Relaxed structures: Fm-3m Ar(111) on P21 Te2O5(001)

9 cells of Ar(111) on 4 of Te2O5(001), with [1-10] along [100]; the film is strained by −1.6% and −2.2% in the plane and +1.7% along its normal. The learned potential PET-MAD placed the film on the substrate, for up to three pairs of terminations. DFT then relaxed up to 6 Å on each side of the interface, with the rest of the substrate held and the rest of the film rigid, and the same atoms of each slab alone.

The interface (Ar63O120Te48), relaxed in r2SCAN+rVV10:
231
Lattice="0 10.7413 0 -9.3615 -5.3706 0 0 0 60.48" pbc="T T F"
O -7.599 0.84 7.802
O -2.918 0.84 7.802
O -7.599 6.211 7.802
O -2.918 6.211 7.802
Te -9.09 -4.074 8.687
Te -9.09 1.297 8.687
Te -4.409 1.297 8.687
Te -4.409 6.667 8.687
O -8.411 -2.689 9.915
O -8.411 2.681 9.915
O -3.73 2.681 9.915
O -3.73 8.052 9.915
O -8.939 -0.074 10.069
O -4.258 -0.074 10.069
O -8.939 5.297 10.069
O -4.258 5.297 10.069
O -6.292 -1.463 10.923
O -6.363 1.237 10.887
O -1.682 1.237 10.887
O -6.292 3.908 10.923
O -1.611 3.908 10.923
O -6.363 6.608 10.887
O -1.682 6.608 10.887
O -1.611 9.278 10.923
Te -7.532 -2.748 11.599
Te -7.532 2.623 11.599
Te -2.852 2.623 11.599
Te -2.852 7.994 11.599
Te -5.209 -0.087 11.747
Te -0.529 -0.087 11.747
Te -5.209 5.283 11.747
Te -0.529 5.283 11.747
O -8.686 -4.075 12.443
O -8.628 -1.387 12.418
O -3.947 -1.387 12.418
O -8.686 1.296 12.443
O -4.005 1.296 12.443
O -8.628 3.983 12.418
O -3.947 3.983 12.418
O -4.005 6.667 12.443
O -6.567 -2.83 13.259
O -6.567 2.541 13.259
O -1.886 2.541 13.259
O -1.886 7.911 13.259
O -6.036 -0.131 13.44
O -1.356 -0.131 13.44
O -6.036 5.239 13.44
O -1.356 5.239 13.44
Te -7.012 1.25 14.62
Te -2.331 1.25 14.62
Te -7.012 6.62 14.62
Te -2.331 6.62 14.62
O -5.369 1.565 15.456
O -0.688 1.565 15.456
O -5.369 6.936 15.456
O -0.688 6.936 15.456
O -7.709 -2.4 15.554
O -7.709 2.97 15.554
O -3.029 2.97 15.554
O -3.029 8.341 15.554
Te -9.352 -2.085 16.39
Te -4.672 -2.085 16.39
Te -9.352 3.286 16.39
Te -4.672 3.286 16.39
O -8.377 -0.704 17.569
O -3.696 -0.704 17.569
O -8.377 4.667 17.569
O -3.696 4.667 17.569
O -8.923 -3.358 17.752
O -8.923 2.013 17.752
O -4.242 2.013 17.752
O -4.242 7.383 17.752
O -6.297 -2.075 18.553
O -6.311 0.617 18.591
O -1.63 0.617 18.591
O -6.297 3.296 18.553
O -1.616 3.296 18.553
O -6.311 5.987 18.591
O -1.63 5.987 18.591
O -1.616 8.667 18.553
Te -7.526 -0.71 19.222
Te -2.845 -0.71 19.222
Te -7.526 4.66 19.222
Te -2.845 4.66 19.222
Te -5.186 1.944 19.415
Te -0.505 1.944 19.415
Te -5.186 7.314 19.415
Te -0.505 7.314 19.415
O -8.651 -4.754 20.046
O -8.651 0.617 20.046
O -3.97 0.617 20.046
O -3.97 5.987 20.046
O -8.637 -2.063 20.084
O -3.957 -2.063 20.084
O -8.637 3.308 20.084
O -3.957 3.308 20.084
O -6.583 -0.779 20.884
O -1.902 -0.779 20.884
O -6.583 4.591 20.884
O -1.902 4.591 20.884
O -6.036 -3.433 21.067
O -6.036 1.937 21.067
O -1.356 1.937 21.067
O -1.356 7.308 21.067
Te -7.012 -2.052 22.247
Te -7.012 3.318 22.247
Te -2.331 3.318 22.247
Te -2.331 8.689 22.247
O -5.369 -1.737 23.083
O -5.369 3.634 23.083
O -0.688 3.634 23.083
O -0.688 9.004 23.083
O -7.709 -0.332 23.181
O -3.029 -0.332 23.181
O -7.709 5.039 23.181
O -3.029 5.039 23.181
Te -9.352 -0.016 24.017
Te -4.672 -0.016 24.017
Te -9.352 5.354 24.017
Te -4.672 5.354 24.017
O -8.405 -4.037 25.244
O -8.405 1.334 25.245
O -3.724 1.334 25.244
O -3.724 6.704 25.245
O -8.947 -1.321 25.371
O -4.268 -1.323 25.369
O -8.946 4.05 25.372
O -4.269 4.048 25.37
O -6.353 -2.728 26.248
O -6.341 -0.047 26.223
O -1.658 -0.047 26.222
O -1.67 2.643 26.25
O -6.341 5.323 26.226
O -1.659 5.323 26.224
O -1.668 8.012 26.249
O -6.352 2.644 26.253
Te -7.57 -4.064 26.921
Te -7.569 1.307 26.922
Te -2.886 1.307 26.921
Te -2.886 6.678 26.922
Te -5.207 -1.402 27.035
Te -5.205 3.97 27.038
Te -0.524 3.971 27.038
Te -0.524 9.341 27.038
O -8.695 -2.718 27.712
O -4.022 -0.044 27.745
O -8.695 2.652 27.713
O -4.014 2.653 27.713
O -4.02 5.327 27.747
O -4.014 8.024 27.711
O -8.698 -0.044 27.752
O -8.698 5.327 27.751
O -6.639 1.308 28.6
O -1.966 1.299 28.601
O -6.639 6.683 28.598
O -1.965 6.673 28.602
O -6.102 -1.434 28.703
O -6.096 3.942 28.71
O -1.417 3.933 28.703
O -1.421 9.3 28.7
Te -6.673 -0.064 29.97
Te -2.048 -0.087 29.963
Te -6.661 5.319 29.975
Te -2.021 5.295 29.97
O -5.13 0.394 30.741
O -5.119 5.796 30.735
O -0.533 0.374 30.782
O -0.499 5.767 30.768
Ar -8.91 -2.477 32.648
Ar -2.923 8.073 32.568
Ar -6.007 2.881 32.874
Ar -2.841 1.01 33.653
Ar -2.805 4.62 33.754
Ar -5.929 -0.766 33.92
Ar -9.023 1.042 33.912
Ar -9.083 4.609 33.865
Ar -5.98 6.387 33.969
Ar -3.898 2.794 36.83
Ar -3.86 -0.778 36.899
Ar -0.761 1.028 36.867
Ar -7.017 4.566 36.944
Ar -0.768 4.583 36.903
Ar -3.881 6.379 36.911
Ar -0.773 8.164 36.915
Ar -7.019 -2.567 36.957
Ar -6.998 1.013 36.95
Ar -8.067 -4.385 39.939
Ar -4.947 -2.595 39.939
Ar -8.067 -0.805 39.939
Ar -1.826 -0.805 39.939
Ar -4.947 0.985 39.939
Ar -8.067 2.776 39.939
Ar -1.826 2.776 39.939
Ar -4.947 4.566 39.939
Ar -1.826 6.356 39.939
Ar -9.108 -2.595 42.978
Ar -5.987 -0.805 42.978
Ar -9.108 0.985 42.978
Ar -2.866 0.985 42.978
Ar -5.987 2.776 42.978
Ar -9.108 4.566 42.978
Ar -2.866 4.566 42.978
Ar -5.987 6.356 42.978
Ar -2.866 8.146 42.978
Ar -7.027 -2.595 46.017
Ar -3.907 -0.805 46.017
Ar -7.027 0.985 46.017
Ar -0.786 0.985 46.017
Ar -3.907 2.776 46.017
Ar -7.027 4.566 46.017
Ar -0.786 4.566 46.017
Ar -3.907 6.356 46.017
Ar -0.786 8.146 46.017
Ar -8.049 -4.385 49.183
Ar -4.929 -2.595 49.183
Ar -8.049 -0.804 49.183
Ar -1.808 -0.804 49.183
Ar -4.929 0.986 49.183
Ar -8.049 2.776 49.183
Ar -1.808 2.776 49.183
Ar -4.929 4.566 49.183
Ar -1.808 6.356 49.183
Ar -9.096 -2.589 52.31
Ar -5.975 -0.798 52.31
Ar -9.096 0.992 52.31
Ar -2.855 0.992 52.31
Ar -5.975 2.782 52.31
Ar -9.096 4.572 52.31
Ar -2.855 4.572 52.31
Ar -5.975 6.362 52.31
Ar -2.855 8.153 52.31

The strained slab of Fm-3m Ar(111) alone (Ar63), relaxed in r2SCAN+rVV10:
63
Lattice="0 10.7413 0 -9.3615 -5.3706 0 0 0 32" pbc="T T F"
Ar -9.256 -2.171 6.547
Ar -6.142 -0.376 6.532
Ar -9.254 1.405 6.537
Ar -3.002 1.414 6.539
Ar -6.125 3.208 6.542
Ar -9.249 4.993 6.546
Ar -3.017 4.994 6.546
Ar -6.137 6.782 6.542
Ar -3.012 8.57 6.543
Ar -4.049 -0.351 9.644
Ar -7.181 -2.156 9.657
Ar -7.17 1.429 9.652
Ar -0.922 1.431 9.66
Ar -4.035 3.219 9.663
Ar -7.161 5.007 9.661
Ar -0.926 5.014 9.663
Ar -4.052 6.814 9.654
Ar -0.927 8.592 9.663
Ar -7.893 -1.421 13.097
Ar -4.772 0.369 13.097
Ar -7.893 2.16 13.097
Ar -1.652 2.16 13.097
Ar -4.772 3.95 13.097
Ar -7.893 5.74 13.097
Ar -1.652 5.74 13.097
Ar -4.772 7.53 13.097
Ar -1.652 9.32 13.097
Ar -8.933 -3.211 16.136
Ar -5.813 -1.421 16.136
Ar -8.933 0.369 16.136
Ar -2.692 0.369 16.136
Ar -5.813 2.16 16.136
Ar -8.933 3.95 16.136
Ar -2.692 3.95 16.136
Ar -5.813 5.74 16.136
Ar -2.692 7.53 16.136
Ar -6.853 -3.211 19.175
Ar -3.732 -1.421 19.175
Ar -6.853 0.369 19.175
Ar -0.612 0.369 19.175
Ar -3.732 2.16 19.175
Ar -6.853 3.95 19.175
Ar -0.612 3.95 19.175
Ar -3.732 5.74 19.175
Ar -0.612 7.53 19.175
Ar -7.875 -1.42 22.341
Ar -4.754 0.37 22.341
Ar -7.875 2.16 22.341
Ar -1.634 2.16 22.341
Ar -4.754 3.95 22.341
Ar -7.875 5.74 22.341
Ar -1.634 5.74 22.341
Ar -4.754 7.531 22.341
Ar -1.634 9.321 22.341
Ar -8.921 -3.205 25.468
Ar -5.801 -1.415 25.468
Ar -8.921 0.376 25.468
Ar -2.68 0.376 25.468
Ar -5.801 2.166 25.468
Ar -8.921 3.956 25.468
Ar -2.68 3.956 25.468
Ar -5.801 5.746 25.468
Ar -2.68 7.537 25.468
